Relaxed surfaces of Sm2Co15Ga2 (R-3m)

Miller indices refer to the conventional cell with roughly a = 8.4 Å, c = 12.3 Å. A slab's termination, or an adsorbate's site, needn't be the most stable one. Unless it was free, the lattice is the bulk crystal's, which may come from another functional.

A (11-20) slab (45 Co, 6 Ga and 6 Sm atoms, net moment 74.2 μB), relaxed in r2SCAN with the first 28 atoms held:
57
Lattice="6.3283 0 0 1.5713 9.3579 0 0 0 26.8311" pbc="T T F"
Ga 0.831 0.968 6.477
Sm 2.815 3.201 6.532
Sm 5.085 6.157 6.532
Ga 7.068 8.39 6.477
Co 3.164 0 6.584
Co 5.951 3.229 6.661
Co 1.949 6.129 6.661
Co 4.842 1.292 7.544
Co 3.058 8.066 7.544
Co 0.786 4.679 8.159
Co 4.724 3.766 8.543
Co 3.176 5.592 8.543
Co 2.372 0.923 8.582
Co 0.41 2.318 8.632
Co 7.49 7.04 8.632
Co 5.527 8.435 8.582
Co 0 0 8.912
Co 2.354 3.36 9.475
Co 5.546 5.998 9.475
Co 1.199 1.394 10.668
Sm 4.336 1.388 10.668
Ga 6.284 3.696 10.668
Co 3.95 4.679 10.668
Ga 1.616 5.662 10.668
Sm 3.564 7.97 10.668
Co 6.701 7.964 10.668
Co 2.364 3.347 11.86
Co 5.536 6.011 11.86
Co 0 0 12.496
Co 2.377 0.926 12.747
Co 5.523 8.432 12.747
Co 6.708 2.341 12.768
Co 4.73 3.747 12.78
Co 3.17 5.611 12.78
Co 1.191 7.017 12.768
Co 0.786 4.679 13.043
Co 4.738 1.331 13.703
Co 3.162 8.027 13.703
Ga 0.835 0.967 14.833
Co 5.909 3.243 14.844
Sm 2.733 3.308 14.845
Co 1.991 6.115 14.844
Sm 5.167 6.05 14.845
Ga 7.065 8.391 14.833
Co 3.164 0 14.856
Co 4.644 1.48 16.251
Co 3.255 7.878 16.251
Co 0.786 4.679 16.793
Co 2.328 0.838 16.936
Co 0.453 2.372 16.935
Co 7.446 6.985 16.935
Co 5.571 8.52 16.936
Co 0 0 17.038
Co 4.883 3.864 16.975
Co 3.017 5.494 16.975
Co 2.71 3.118 17.6
Co 5.19 6.24 17.6

A (11-20) slab with O added as an adsorbate (45 Co, 6 Ga, 1 O and 6 Sm atoms, net moment 74.5 μB), relaxed in r2SCAN with the first 29 atoms held:
58
Lattice="6.3283 0 0 1.5713 9.3579 0 0 0 26.8311" pbc="T T F"
Co 2.709 3.119 6.738
Co 5.19 6.239 6.738
Co 0 0 7.304
Co 2.331 0.839 7.409
Co 0.453 2.372 7.402
Co 4.884 3.863 7.363
Co 3.016 5.495 7.363
Co 7.447 6.986 7.402
Co 5.569 8.518 7.409
Co 0.786 4.679 7.553
Co 4.649 1.476 8.103
Co 3.25 7.882 8.103
Co 3.164 0 9.491
Ga 0.834 0.966 9.508
Co 5.909 3.242 9.495
Sm 2.737 3.305 9.492
Co 1.99 6.116 9.495
Sm 5.162 6.053 9.492
Ga 7.066 8.392 9.508
Co 4.75 1.332 10.668
Co 3.149 8.026 10.668
Co 0.786 4.679 11.279
Co 2.378 0.929 11.584
Co 0.393 2.339 11.569
Co 4.736 3.749 11.555
Co 3.163 5.608 11.555
Co 1.179 7.018 11.569
Co 5.522 8.428 11.584
Co 0 0 11.86
Co 2.353 3.356 12.501
Co 5.544 6.009 12.493
Co 6.68 7.955 13.642
Co 1.205 1.417 13.671
Sm 4.339 1.385 13.66
Ga 6.282 3.703 13.66
Co 3.953 4.683 13.663
Ga 1.634 5.649 13.659
Sm 3.554 7.966 13.687
Co 2.398 3.342 14.907
Co 5.543 5.999 14.888
Co 0.012 0.051 15.423
Co 2.393 0.977 15.736
Co 7.515 7.085 15.672
Co 5.512 8.402 15.746
Co 6.721 2.402 15.77
Co 4.735 3.738 15.761
Co 3.232 5.601 15.795
Co 0.824 4.723 16.098
Co 4.766 1.318 16.67
Co 3.099 8.101 16.784
Co 1.974 6.226 17.618
Co 3.178 0.029 17.744
Ga 0.857 1.02 17.793
Co 5.889 3.19 17.841
Ga 7.068 8.447 17.813
Sm 2.9 3.311 17.971
Sm 5.148 6.077 17.957
O 4.73 4.142 18.945
